Relaxed structures from a DFT study of the reaction O-WCl4* + GeH4 → O-WHCl3* + GeH3Cl (ligand swap with a co-reactant; following O-H* + WCl5 → O-WCl4* + HCl; the grafted W is bonded to one O and one OH of the surface) on α-cristobalite SiO2(101) with 4.9 single silanols per nm²

They can include metastable forms and reference structures, such as a clean host or a free molecule. Learned potentials proposed many of the starting structures, and made any amorphous part.

A slab (Cl4GeH19O64Si32W, net moment 1 μB), relaxed in r2SCAN+rVV10 with the first 40 atoms held:
121
Lattice="12.8567 0 0 -2.0524 12.6918 0 0 0 27.5" pbc="T T F"
H 7.08 2.814 6
H 3.353 5.987 6
H -0.375 9.16 6
H 8.755 12.333 6
H 1.73 0.184 6.474
H 10.859 3.357 6.474
H 7.132 6.53 6.474
H 3.405 9.703 6.474
O 5.86 1.102 7.332
O 2.133 4.275 7.332
O 11.262 7.448 7.332
O 7.535 10.621 7.332
Si 6.589 2.542 7.355
Si 2.862 5.715 7.355
Si -0.866 8.888 7.355
Si 8.264 12.061 7.355
Si 2.254 0.295 7.843
O 9.267 0.518 7.773
Si 11.383 3.467 7.843
O 5.539 3.691 7.773
Si 7.656 6.64 7.843
O 1.812 6.864 7.773
Si 3.929 9.813 7.843
O 10.941 10.037 7.773
O 0 2.816 7.898
O 9.129 5.989 7.898
O 5.402 9.162 7.898
O 1.675 12.335 7.898
Si 5.232 0.017 8.345
O 2.383 1.84 8.29
Si 1.505 3.19 8.345
O 11.512 5.013 8.29
Si 10.634 6.363 8.345
O 7.785 8.186 8.29
Si 6.907 9.536 8.345
O 4.058 11.358 8.29
O 7.806 2.577 8.414
O 4.078 5.75 8.414
O 0.351 8.923 8.414
O 9.481 12.096 8.414
Si 1.653 8.063 8.848
Si 9.103 1.715 8.861
O 10.405 2.672 8.865
Si 5.378 4.893 8.857
O 6.681 5.847 8.863
O 2.949 9.027 8.862
Si 10.784 11.238 8.855
O -0.776 12.198 8.861
O 5.214 0.682 9.819
O 1.492 3.849 9.812
O 10.615 6.993 9.833
O 6.969 10.214 9.798
O 1.487 7.458 10.334
O 8.904 1.132 10.362
O 5.181 4.352 10.369
O 10.647 10.654 10.36
O 5.475 8.534 11.143
Si 0.794 3.659 11.248
Si 6.254 9.951 11.205
Si 4.534 0.511 11.267
O -0.013 2.254 11.262
O 9.189 5.364 11.329
Si 9.958 6.79 11.293
O 1.621 11.827 11.269
O 5.2 11.145 11.486
O 3.584 1.755 11.63
O -0.199 4.893 11.564
O 8.951 8.015 11.619
Si 9.344 1.33 11.914
Si 5.64 4.591 11.908
Si 1.944 7.745 11.862
Si 11.061 10.928 11.905
O 2.037 9.342 12.094
O 10.827 0.761 12.183
O 7.092 3.954 12.172
O 3.422 7.185 12.168
O -1.693 12.507 12.205
O 9.42 2.894 12.289
O 5.787 6.161 12.265
Si 4.979 7.549 12.343
O -0.332 10.346 12.282
O 5.72 0.431 12.366
Si 12.372 1.179 12.392
O 1.962 3.711 12.359
Si 8.643 4.302 12.439
O 11.134 6.86 12.403
O 7.382 10.004 12.357
Si 1.232 10.7 12.356
Si -0.395 6 12.736
Si 8.711 9.162 12.745
Si 4.956 12.218 12.665
O 8.298 0.48 12.84
Si 3.282 2.878 12.772
O 0.882 6.992 12.814
O 9.981 10.159 12.831
O 4.557 3.867 12.868
O 5.285 8.345 13.738
O 1.733 11.297 13.813
O -0.227 1.819 13.861
O 8.85 4.924 13.92
H 4.918 10.35 13.967
O 4.545 11.257 13.982
H 6.172 8.231 14.115
H 0.689 1.81 14.177
O 2.837 2.214 14.177
O -0.716 5.287 14.161
O 8.311 8.518 14.18
H 9.751 4.961 14.262
H -0.226 4.496 14.406
H 8.93 7.941 14.645
H 3.498 1.746 14.717
H -0.725 8.626 14.672
Cl 2.516 8.873 15.27
W 2.715 11.193 15.393
Cl 5.189 0.818 15.537
H 10.326 7.291 15.702
Ge 11.479 8.262 15.992
H 10.893 9.499 16.651
Cl 0.981 11.329 16.829
H -0.401 7.559 16.914
Cl 4.393 10.872 16.912

A slab (Cl4GeH19O64Si32W, net moment 1 μB), relaxed in r2SCAN+rVV10 with the first 40 atoms held:
121
Lattice="12.8567 0 0 -2.0524 12.6918 0 0 0 27.5" pbc="T T F"
H 7.08 2.814 6
H 3.353 5.987 6
H -0.375 9.16 6
H 8.755 12.333 6
H 1.73 0.184 6.474
H 10.859 3.357 6.474
H 7.132 6.53 6.474
H 3.405 9.703 6.474
O 5.86 1.102 7.332
O 2.133 4.275 7.332
O 11.262 7.448 7.332
O 7.535 10.621 7.332
Si 6.589 2.542 7.355
Si 2.862 5.715 7.355
Si -0.866 8.888 7.355
Si 8.264 12.061 7.355
Si 2.254 0.295 7.843
O 9.267 0.518 7.773
Si 11.383 3.467 7.843
O 5.539 3.691 7.773
Si 7.656 6.64 7.843
O 1.812 6.864 7.773
Si 3.929 9.813 7.843
O 10.941 10.037 7.773
O 0 2.816 7.898
O 9.129 5.989 7.898
O 5.402 9.162 7.898
O 1.675 12.335 7.898
Si 5.232 0.017 8.345
O 2.383 1.84 8.29
Si 1.505 3.19 8.345
O 11.512 5.013 8.29
Si 10.634 6.363 8.345
O 7.785 8.186 8.29
Si 6.907 9.536 8.345
O 4.058 11.358 8.29
O 7.806 2.577 8.414
O 4.078 5.75 8.414
O 0.351 8.923 8.414
O 9.481 12.096 8.414
Si 1.653 8.064 8.847
Si 9.103 1.715 8.862
O 10.405 2.672 8.865
Si 5.378 4.894 8.859
O 6.682 5.847 8.862
O 2.949 9.027 8.862
Si 10.783 11.237 8.855
O -0.777 12.199 8.861
O 5.215 0.683 9.816
O 1.482 3.843 9.816
O 10.629 6.993 9.831
O 6.972 10.21 9.8
O 1.482 7.463 10.334
O 8.9 1.14 10.365
O 5.187 4.365 10.377
O 10.645 10.643 10.355
O 5.461 8.542 11.139
Si 6.251 9.954 11.206
Si 4.525 0.52 11.261
O -0.028 2.265 11.286
Si 0.785 3.666 11.257
O 9.179 5.357 11.297
Si 9.952 6.783 11.278
O 1.598 11.846 11.264
O 5.204 11.154 11.48
O 3.588 1.778 11.61
O -0.196 4.911 11.569
O 8.936 8.005 11.586
Si 9.332 1.334 11.921
Si 5.631 4.61 11.921
Si 1.929 7.766 11.862
Si 11.048 10.92 11.903
O 2.032 9.364 12.081
O 10.813 0.767 12.193
O 7.086 3.985 12.201
O 3.404 7.198 12.175
O -1.714 12.5 12.19
O 9.404 2.899 12.302
O 5.769 6.181 12.281
Si 4.958 7.569 12.345
O -0.342 10.348 12.288
O 5.709 0.433 12.36
Si 12.361 1.175 12.403
O 1.957 3.716 12.364
Si 8.644 4.316 12.432
O 11.106 6.851 12.41
O 7.377 9.994 12.363
Si 1.219 10.717 12.354
Si -0.405 6.018 12.742
Si 8.704 9.136 12.727
Si 4.945 12.22 12.664
O 8.283 0.488 12.844
Si 3.278 2.881 12.767
O 0.858 7.026 12.814
O 9.967 10.14 12.821
O 4.549 3.878 12.875
O 5.256 8.391 13.73
O 1.721 11.323 13.806
O -0.236 1.78 13.883
O 8.9 4.978 13.895
H 4.888 10.338 13.947
O 4.53 11.252 13.97
H 6.136 8.269 14.12
O 8.325 8.436 14.146
H 0.683 1.793 14.189
O 2.839 2.19 14.161
H 9.799 4.913 14.243
O -0.725 5.314 14.169
H 8.78 7.626 14.398
H -0.11 4.665 14.52
H 3.508 1.742 14.707
H 2.599 5.417 14.931
H 4.974 6.008 15.32
Cl 2.44 8.891 15.263
W 2.7 11.21 15.388
Cl 5.221 0.829 15.518
Ge 3.734 5.393 15.95
H 4.03 3.953 16.337
Cl 0.987 11.393 16.835
Cl 4.381 10.845 16.893
H 3.332 6.187 17.18

A slab (Cl4GeH19O64Si32W, net moment 1 μB), relaxed in r2SCAN+rVV10 with the first 40 atoms held:
121
Lattice="12.8567 0 0 -2.0524 12.6918 0 0 0 27.5" pbc="T T F"
H 7.08 2.814 6
H 3.353 5.987 6
H -0.375 9.16 6
H 8.755 12.333 6
H 1.73 0.184 6.474
H 10.859 3.357 6.474
H 7.132 6.53 6.474
H 3.405 9.703 6.474
O 5.86 1.102 7.332
O 2.133 4.275 7.332
O 11.262 7.448 7.332
O 7.535 10.621 7.332
Si 6.589 2.542 7.355
Si 2.862 5.715 7.355
Si -0.866 8.888 7.355
Si 8.264 12.061 7.355
Si 2.254 0.295 7.843
O 9.267 0.518 7.773
Si 11.383 3.467 7.843
O 5.539 3.691 7.773
Si 7.656 6.64 7.843
O 1.812 6.864 7.773
Si 3.929 9.813 7.843
O 10.941 10.037 7.773
O 0 2.816 7.898
O 9.129 5.989 7.898
O 5.402 9.162 7.898
O 1.675 12.335 7.898
Si 5.232 0.017 8.345
O 2.383 1.84 8.29
Si 1.505 3.19 8.345
O 11.512 5.013 8.29
Si 10.634 6.363 8.345
O 7.785 8.186 8.29
Si 6.907 9.536 8.345
O 4.058 11.358 8.29
O 7.806 2.577 8.414
O 4.078 5.75 8.414
O 0.351 8.923 8.414
O 9.481 12.096 8.414
Si 1.654 8.064 8.846
Si 9.102 1.716 8.863
O 10.406 2.671 8.866
Si 5.374 4.894 8.854
O 6.683 5.842 8.864
O 2.95 9.027 8.862
Si 10.784 11.237 8.857
O -0.775 12.198 8.861
O 5.225 0.681 9.817
O 1.47 3.85 9.812
O 10.643 6.974 9.839
O 6.988 10.197 9.806
O 1.491 7.46 10.331
O 8.892 1.148 10.367
O 5.141 4.363 10.362
O 10.654 10.652 10.362
O 5.524 8.478 11.136
Si 6.291 9.902 11.216
Si 4.56 0.493 11.27
O 0.035 2.236 11.306
Si 0.817 3.655 11.274
O 9.212 5.336 11.333
Si 10 6.754 11.3
O 1.654 11.806 11.264
O 5.231 11.085 11.511
O -0.186 4.871 11.626
O 8.979 7.976 11.606
O 3.611 1.728 11.65
Si 9.358 1.309 11.917
Si 5.65 4.553 11.889
Si 1.974 7.738 11.851
Si -1.765 10.911 11.905
O 7.106 3.891 12.045
O 10.844 0.73 12.13
O 3.45 7.149 12.127
O 2.09 9.333 12.095
O -1.676 12.483 12.226
O 9.43 2.862 12.348
O 2.024 3.718 12.337
O 5.824 6.115 12.297
Si 5.003 7.502 12.331
O -0.297 10.324 12.261
O 5.758 0.399 12.354
Si 12.379 1.153 12.407
Si 8.634 4.262 12.41
O 11.156 6.819 12.425
O 7.416 9.93 12.375
Si 1.267 10.682 12.354
Si 8.765 9.113 12.742
Si 4.984 12.181 12.668
O 8.33 0.437 12.842
Si 3.309 2.86 12.785
Si -0.345 5.999 12.791
O 0.912 7.015 12.815
O 10.024 10.119 12.835
O 4.607 3.825 12.882
O 5.277 8.315 13.727
O 1.754 11.282 13.814
O 12.533 1.76 13.897
O 8.843 4.838 13.914
H 4.913 10.317 13.964
O 4.565 11.233 13.992
H 8.533 5.727 14.11
H 0.57 1.924 14.228
O 2.843 2.212 14.188
H 6.131 8.18 14.158
O 8.435 8.4 14.171
O -0.433 5.372 14.275
H 11.721 4.745 14.466
H -0.535 8.731 14.647
H 3.492 1.739 14.734
H 9.153 8.256 14.804
Cl 2.56 8.881 15.299
W 2.745 11.203 15.393
Cl 5.229 0.826 15.506
H 10.459 7.542 15.742
Ge -1.245 8.537 15.971
H 10.988 9.844 16.436
Cl 1.015 11.369 16.832
Cl 4.418 10.902 16.926
H -0.337 7.949 17.029

A slab (Cl4GeH19O64Si32W, net moment 1 μB), relaxed in r2SCAN+rVV10 with the first 40 atoms held:
121
Lattice="12.8567 0 0 -2.0524 12.6918 0 0 0 27.5" pbc="T T F"
H 7.08 2.814 6
H 3.353 5.987 6
H -0.375 9.16 6
H 8.755 12.333 6
H 1.73 0.184 6.474
H 10.859 3.357 6.474
H 7.132 6.53 6.474
H 3.405 9.703 6.474
O 5.86 1.102 7.332
O 2.133 4.275 7.332
O 11.262 7.448 7.332
O 7.535 10.621 7.332
Si 6.589 2.542 7.355
Si 2.862 5.715 7.355
Si -0.866 8.888 7.355
Si 8.264 12.061 7.355
Si 2.254 0.294 7.843
O 9.266 0.518 7.774
Si 11.383 3.467 7.843
O 5.539 3.691 7.774
Si 7.656 6.64 7.843
O 1.812 6.864 7.774
Si 3.929 9.813 7.843
O 10.942 10.037 7.774
O 0 2.816 7.898
O 9.129 5.989 7.898
O 5.402 9.162 7.898
O 1.675 12.335 7.898
Si 5.232 0.017 8.345
O 2.383 1.84 8.29
Si 1.505 3.19 8.345
O 11.512 5.013 8.29
Si 10.634 6.363 8.345
O 7.785 8.186 8.29
Si 6.907 9.536 8.345
O 4.058 11.358 8.29
O 7.806 2.577 8.414
O 4.078 5.75 8.414
O 0.351 8.923 8.414
O 9.48 12.096 8.414
Si 1.653 8.064 8.847
Si 9.103 1.715 8.861
O 10.406 2.672 8.866
Si 5.377 4.893 8.857
O 6.681 5.847 8.863
O 2.949 9.027 8.862
Si 10.784 11.238 8.854
O -0.776 12.199 8.861
O 5.216 0.684 9.818
O 1.488 3.844 9.815
O 10.615 6.992 9.834
O 6.972 10.212 9.799
O 1.49 7.461 10.334
O 8.902 1.133 10.361
O 5.18 4.352 10.368
O 10.649 10.645 10.354
O 5.477 8.536 11.149
Si 6.258 9.953 11.208
Si 4.534 0.517 11.266
O -0.016 2.267 11.287
Si 0.795 3.667 11.257
O 9.191 5.364 11.331
Si 9.957 6.791 11.293
O 1.617 11.836 11.267
O 5.206 11.148 11.485
O 3.588 1.763 11.63
O -0.188 4.909 11.572
O 8.95 8.016 11.619
Si 9.347 1.328 11.912
Si 5.645 4.591 11.906
Si 1.953 7.756 11.859
Si 11.066 10.926 11.897
O 2.051 9.353 12.085
O 10.828 0.752 12.176
O 7.096 3.949 12.163
O 3.427 7.186 12.169
O -1.686 12.506 12.182
O 9.427 2.891 12.287
O 5.794 6.161 12.261
Si 4.984 7.548 12.345
O -0.327 10.342 12.278
O 5.719 0.432 12.366
Si 12.371 1.171 12.397
O 1.969 3.72 12.363
Si 8.646 4.297 12.437
O 11.131 6.863 12.406
O 7.384 10.002 12.362
Si 1.235 10.705 12.35
Si -0.388 6.021 12.738
Si 8.717 9.163 12.746
Si 4.957 12.221 12.664
O 8.298 0.484 12.841
Si 3.288 2.884 12.773
O 0.886 7.015 12.816
O 9.985 10.163 12.827
O 4.565 3.871 12.871
O 5.288 8.336 13.745
O 1.731 11.301 13.81
O -0.241 1.769 13.883
O 8.844 4.915 13.921
H 4.927 10.358 13.972
O 4.544 11.261 13.98
H 6.173 8.218 14.124
H 0.676 1.792 14.193
O 2.846 2.221 14.181
O -0.705 5.329 14.174
O 8.33 8.519 14.184
H 9.739 4.925 14.282
H -0.095 4.675 14.525
H 8.952 7.942 14.643
H 3.508 1.751 14.717
H -0.864 8.662 14.704
Cl 2.501 8.871 15.261
W 2.709 11.19 15.39
Cl 5.192 0.813 15.541
H 10.28 7.248 15.795
Ge 11.501 8.146 16.045
H -0.295 7.312 16.734
Cl 0.982 11.333 16.829
H 11.058 9.302 16.926
Cl 4.388 10.856 16.905

A slab (Cl4H15O64Si32W, net moment 1 μB), relaxed in r2SCAN+rVV10 with the first 40 atoms held:
116
Lattice="12.8567 0 0 -2.0524 12.6918 0 0 0 27.5" pbc="T T F"
H 7.08 2.814 6
H 3.353 5.987 6
H -0.375 9.16 6
H 8.755 12.333 6
H 1.73 0.184 6.474
H 10.859 3.357 6.474
H 7.132 6.53 6.474
H 3.405 9.703 6.474
O 5.86 1.102 7.332
O 2.133 4.275 7.332
O 11.262 7.448 7.332
O 7.535 10.621 7.332
Si 6.589 2.542 7.355
Si 2.862 5.715 7.355
Si -0.866 8.888 7.355
Si 8.264 12.061 7.355
Si 2.254 0.294 7.843
O 9.266 0.518 7.774
Si 11.383 3.467 7.843
O 5.539 3.691 7.774
Si 7.656 6.64 7.843
O 1.812 6.864 7.774
Si 3.929 9.813 7.843
O 10.942 10.037 7.774
O 0 2.816 7.898
O 9.129 5.989 7.898
O 5.402 9.162 7.898
O 1.675 12.335 7.898
Si 5.232 0.017 8.345
O 2.383 1.84 8.29
Si 1.505 3.19 8.345
O 11.512 5.013 8.29
Si 10.634 6.363 8.345
O 7.785 8.186 8.29
Si 6.907 9.536 8.345
O 4.058 11.358 8.29
O 7.806 2.577 8.414
O 4.078 5.75 8.414
O 0.351 8.923 8.414
O 9.48 12.096 8.414
Si 1.648 8.063 8.848
Si 10.776 11.24 8.843
Si 9.108 1.718 8.855
O 10.408 2.676 8.863
Si 5.377 4.893 8.857
O 6.68 5.847 8.864
O 2.949 9.022 8.868
O -0.77 12.186 8.867
O 5.253 0.637 9.841
O 1.535 3.839 9.818
O 10.646 7.006 9.825
O 6.956 10.159 9.828
O 1.429 7.486 10.341
O 10.543 10.67 10.332
O 8.942 1.133 10.352
O 5.182 4.333 10.36
O 0.151 2.117 11.227
Si 4.65 0.399 11.315
Si 0.891 3.557 11.265
O 9.262 5.322 11.277
Si 10.02 6.752 11.29
O 5.499 8.5 11.26
Si 6.315 9.9 11.281
O 1.815 11.66 11.295
O -0.153 4.731 11.627
O 5.303 11.116 11.603
O 3.621 1.576 11.697
O 8.998 7.943 11.66
Si 11.071 10.846 11.845
Si 9.451 1.338 11.879
Si 5.701 4.519 11.887
Si 1.959 7.617 11.862
O 3.44 7.016 12.009
O -0.311 10.175 11.954
O 10.929 0.723 12.102
O 7.171 3.887 12.065
O 9.557 2.9 12.257
O 5.812 6.076 12.307
O 2.073 9.189 12.284
Si 1.212 10.536 12.26
O -1.594 12.396 12.26
O 5.82 0.38 12.426
Si 12.476 1.087 12.367
O 2.069 3.592 12.368
Si 8.706 4.268 12.382
O 11.217 6.777 12.377
Si 4.96 7.443 12.369
O 7.464 9.9 12.411
O 8.413 0.549 12.836
Si 3.382 2.755 12.793
Si -0.362 5.871 12.764
O 0.945 6.828 12.834
Si 8.803 9.076 12.811
O 10.064 10.088 12.835
Si 5.109 12.22 12.766
O 4.672 3.722 12.851
O -0.165 1.767 13.831
O 1.314 11.19 13.799
O 8.817 4.901 13.868
O 5.138 8.059 13.857
H 5.005 9.002 14.014
O 4.923 11.37 14.137
H 0.733 1.74 14.19
O 2.977 2.14 14.238
H 9.698 5.07 14.223
O -0.721 5.183 14.189
O 8.698 8.452 14.293
H -0.383 4.297 14.359
H 7.968 7.858 14.484
H 3.624 1.668 14.782
H 4.508 11.802 14.895
Cl -0.425 9.331 15.361
W 1.097 11.029 15.577
Cl 4.722 0.086 15.996
Cl -0.448 12.296 16.608
Cl 2.443 9.677 16.765

A slab (Cl3H16O64Si32W, net moment 1 μB), relaxed in r2SCAN+rVV10 with the first 40 atoms held:
116
Lattice="12.8567 0 0 -2.0524 12.6918 0 0 0 27.5" pbc="T T F"
H 7.08 2.814 6
H 3.353 5.987 6
H -0.375 9.16 6
H 8.755 12.333 6
H 1.73 0.184 6.474
H 10.859 3.357 6.474
H 7.132 6.53 6.474
H 3.405 9.703 6.474
O 5.86 1.102 7.332
O 2.133 4.275 7.332
O 11.262 7.448 7.332
O 7.535 10.621 7.332
Si 6.589 2.542 7.355
Si 2.862 5.715 7.355
Si -0.866 8.888 7.355
Si 8.264 12.061 7.355
Si 2.254 0.294 7.843
O 9.266 0.518 7.774
Si 11.383 3.467 7.843
O 5.539 3.691 7.774
Si 7.656 6.64 7.843
O 1.812 6.864 7.774
Si 3.929 9.813 7.843
O 10.942 10.037 7.774
O 0 2.816 7.898
O 9.129 5.989 7.898
O 5.402 9.162 7.898
O 1.675 12.335 7.898
Si 5.232 0.017 8.345
O 2.383 1.84 8.29
Si 1.505 3.19 8.345
O 11.512 5.013 8.29
Si 10.634 6.363 8.345
O 7.785 8.186 8.29
Si 6.907 9.536 8.345
O 4.058 11.358 8.29
O 7.806 2.577 8.414
O 4.078 5.75 8.414
O 0.351 8.923 8.414
O 9.48 12.096 8.414
Si 1.649 8.063 8.849
Si 10.775 11.24 8.843
Si 9.108 1.718 8.853
O 10.408 2.675 8.863
Si 5.378 4.894 8.854
O 6.68 5.849 8.863
O 2.948 9.025 8.867
O -0.769 12.184 8.867
O 1.545 3.835 9.819
O 10.652 7.015 9.821
O 6.952 10.172 9.822
O 5.24 0.611 9.852
O 8.936 1.135 10.348
O 1.448 7.476 10.341
O 10.528 10.673 10.332
O 5.195 4.328 10.355
O 0.181 2.121 11.248
Si 4.663 0.425 11.344
Si 0.917 3.562 11.276
O 9.276 5.34 11.277
Si 10.034 6.768 11.291
O 5.487 8.544 11.269
Si 6.317 9.934 11.28
O 1.812 11.699 11.421
O -0.132 4.736 11.629
O 5.316 11.161 11.603
O 3.657 1.63 11.699
O 9.013 7.959 11.664
Si 11.078 10.84 11.838
Si 9.478 1.351 11.862
Si 5.738 4.541 11.869
Si 1.981 7.617 11.86
O -0.308 10.154 11.912
O 7.199 3.89 12.048
O 3.463 7.021 12.024
O 10.95 0.716 12.053
O 9.6 2.914 12.226
O 5.865 6.106 12.25
O 2.091 9.193 12.267
Si 1.196 10.516 12.299
O -1.575 12.387 12.259
O 5.853 0.432 12.436
Si 12.49 1.076 12.364
O 2.095 3.614 12.378
Si 8.734 4.272 12.374
O 11.237 6.787 12.371
Si 4.988 7.453 12.363
O 7.481 9.933 12.393
O 8.447 0.587 12.846
Si 3.425 2.804 12.802
Si -0.344 5.878 12.761
O 0.962 6.838 12.837
Si 8.804 9.094 12.81
O 10.086 10.082 12.847
Si 5.14 12.266 12.768
O 4.705 3.783 12.856
O -0.192 1.745 13.835
O 8.836 4.879 13.868
O 5.207 8.031 13.862
O 1.177 11.017 13.895
H 4.952 8.937 14.074
O 4.959 11.409 14.132
H 9.712 5.065 14.227
O -0.707 5.196 14.188
H 0.623 1.558 14.316
O 3.079 2.187 14.256
O 8.659 8.474 14.29
H -0.344 4.325 14.376
H 7.845 8.007 14.499
H 3.767 1.91 14.87
H 4.771 11.842 14.971
W 1.428 11.306 15.64
Cl 3.025 9.784 16.241
Cl 4.93 0.302 16.298
Cl -0.332 12.639 16.251
H 0.534 10.259 16.594
